Relaxed structures: I41/amd Sn(101) on Pm-3m HoRh(110)

5 cells of Sn(101) on 6 of HoRh(110), with [10-1] along [001]; the film is strained by +1.5% and −1.9% in the plane and +0.6% along its normal. The learned potential PET-MAD placed the film on the substrate, for up to three pairs of terminations. DFT then relaxed up to 6 Å on each side of the interface, with the rest of the substrate held and the rest of the film rigid, and the same atoms of each slab alone.

The interface (Ho30Rh30Sn50), relaxed in r2SCAN+rVV10:
110
Lattice="-6.7485 0 0 -3.3742 -14.3157 0 0 0 38.4" pbc="T T F"
Ho -6.747 -9.545 7.223
Ho -3.373 -9.545 7.223
Ho -6.747 -4.773 7.223
Ho -3.373 -4.773 7.223
Ho -6.747 -0.001 7.223
Ho -3.373 -0.001 7.223
Rh -8.433 -11.938 7.49
Rh -5.059 -11.938 7.49
Rh -8.433 -7.166 7.49
Rh -5.059 -7.166 7.49
Rh -5.059 -2.394 7.49
Rh -1.685 -2.394 7.49
Rh -8.435 -9.547 9.628
Rh -5.061 -9.547 9.628
Rh -5.061 -4.775 9.628
Rh -1.687 -4.775 9.628
Rh -5.061 -0.003 9.628
Rh -1.687 -0.003 9.628
Ho -6.746 -11.932 9.713
Ho -3.372 -11.932 9.713
Ho -6.746 -7.16 9.713
Ho -3.372 -7.16 9.713
Ho -6.746 -2.388 9.713
Ho -3.372 -2.388 9.713
Rh -8.436 -11.93 12.128
Rh -5.061 -11.93 12.128
Ho -6.749 -9.544 12.128
Ho -3.374 -9.544 12.128
Rh -5.061 -7.158 12.128
Rh -1.687 -7.158 12.128
Ho -6.749 -4.772 12.128
Ho -3.374 -4.772 12.128
Rh -5.061 -2.386 12.128
Rh -1.687 -2.386 12.128
Ho -3.374 0 12.128
Ho 0 0 12.128
Ho -6.758 -7.131 14.441
Ho -6.758 -2.412 14.449
Rh -8.435 -14.304 14.548
Rh -5.061 -9.549 14.544
Ho -3.368 -7.151 14.453
Rh -5.055 -4.771 14.499
Rh -1.694 -4.771 14.52
Ho -3.367 -2.39 14.465
Rh -5.071 -14.303 14.554
Ho -6.753 -11.912 14.579
Ho -3.38 -11.94 14.58
Rh -8.444 -9.552 14.55
Rh -5.058 -7.049 16.611
Rh -5.059 -2.506 16.625
Rh -1.693 -7.038 16.671
Rh -1.688 -2.514 16.69
Rh -8.443 -11.928 16.938
Rh -5.069 -11.888 16.93
Ho -6.752 -9.38 16.925
Ho -6.75 -0.153 16.919
Ho -3.388 -9.483 16.963
Ho -6.73 -4.781 16.998
Ho -3.386 -4.777 17.013
Ho -3.385 -0.038 16.96
Sn -4.849 -7.462 19.198
Sn -4.837 -1.999 19.2
Sn -1.906 -7.594 19.304
Sn -1.893 -1.863 19.31
Sn -4.864 -13.215 19.387
Sn -8.249 -10.565 19.414
Sn -8.68 -13.357 19.543
Sn -5.306 -10.424 19.576
Sn -1.596 -4.723 19.777
Sn -5.384 -4.718 20.114
Sn -6.667 -13.311 21.842
Sn -6.648 -7.638 21.75
Sn -6.655 -1.825 21.775
Sn -3.308 -10.471 21.878
Sn -3.268 -4.729 22.199
Sn -7.107 -10.481 22.837
Sn -7.007 -4.74 22.792
Sn -3.743 -13.301 22.851
Sn -3.766 -7.65 22.876
Sn -3.762 -1.808 22.868
Sn -8.177 -13.315 24.8
Sn -4.803 -10.452 24.8
Sn -8.177 -7.589 24.8
Sn -4.803 -4.726 24.8
Sn -1.428 -1.863 24.8
Sn -5.263 -13.315 25.628
Sn -8.637 -10.452 25.628
Sn -5.263 -7.589 25.628
Sn -1.889 -4.726 25.628
Sn -5.263 -1.863 25.628
Sn -9.716 -13.317 27.603
Sn -6.342 -10.454 27.603
Sn -2.968 -7.591 27.603
Sn -6.342 -4.728 27.603
Sn -2.967 -1.865 27.603
Sn -6.802 -13.315 28.467
Sn -3.428 -10.451 28.467
Sn -6.802 -7.588 28.467
Sn -3.428 -4.725 28.467
Sn -6.802 -1.862 28.467
Sn -4.37 -13.32 30.359
Sn -7.745 -10.457 30.359
Sn -4.37 -7.594 30.359
Sn -7.745 -4.731 30.359
Sn -4.37 -1.868 30.359
Sn -8.264 -13.318 31.157
Sn -4.89 -10.455 31.157
Sn -8.264 -7.592 31.157
Sn -4.89 -4.729 31.157
Sn -1.516 -1.866 31.157

The strained slab of I41/amd Sn(101) alone (Sn50), relaxed in r2SCAN+rVV10:
50
Lattice="-6.7485 0 0 -3.3742 -14.3157 0 0 0 25.6" pbc="T T F"
Sn -5.2 -13.288 6.723
Sn -5.188 -7.565 6.739
Sn -1.785 -4.711 6.859
Sn -8.475 -10.427 7.021
Sn -5.106 -1.841 7.025
Sn -9.141 -13.272 7.727
Sn -5.583 -10.41 7.678
Sn -2.374 -7.54 7.722
Sn -5.683 -4.726 7.71
Sn -2.215 -1.813 7.676
Sn -6.615 -13.293 9.444
Sn -6.615 -7.596 9.46
Sn -3.258 -4.697 9.539
Sn -3.29 -10.422 9.639
Sn -6.673 -1.866 9.638
Sn -3.711 -1.823 10.446
Sn -3.728 -13.305 10.512
Sn -7.083 -10.446 10.453
Sn -3.726 -7.546 10.514
Sn -7.089 -4.757 10.49
Sn -8.186 -13.306 12.461
Sn -4.812 -10.443 12.461
Sn -8.186 -7.579 12.461
Sn -4.812 -4.716 12.461
Sn -1.438 -1.853 12.461
Sn -5.272 -13.306 13.289
Sn -8.646 -10.443 13.289
Sn -5.272 -7.579 13.289
Sn -1.898 -4.716 13.289
Sn -5.272 -1.853 13.289
Sn -9.725 -13.308 15.264
Sn -6.351 -10.444 15.264
Sn -2.977 -7.581 15.264
Sn -6.351 -4.718 15.264
Sn -2.977 -1.855 15.264
Sn -6.811 -13.305 16.128
Sn -3.437 -10.442 16.128
Sn -6.811 -7.579 16.128
Sn -3.437 -4.716 16.128
Sn -6.811 -1.852 16.128
Sn -4.38 -13.311 18.02
Sn -7.754 -10.448 18.02
Sn -4.38 -7.585 18.02
Sn -7.754 -4.721 18.02
Sn -4.38 -1.858 18.02
Sn -8.273 -13.309 18.818
Sn -4.899 -10.446 18.818
Sn -8.273 -7.582 18.818
Sn -4.899 -4.719 18.818
Sn -1.525 -1.856 18.818
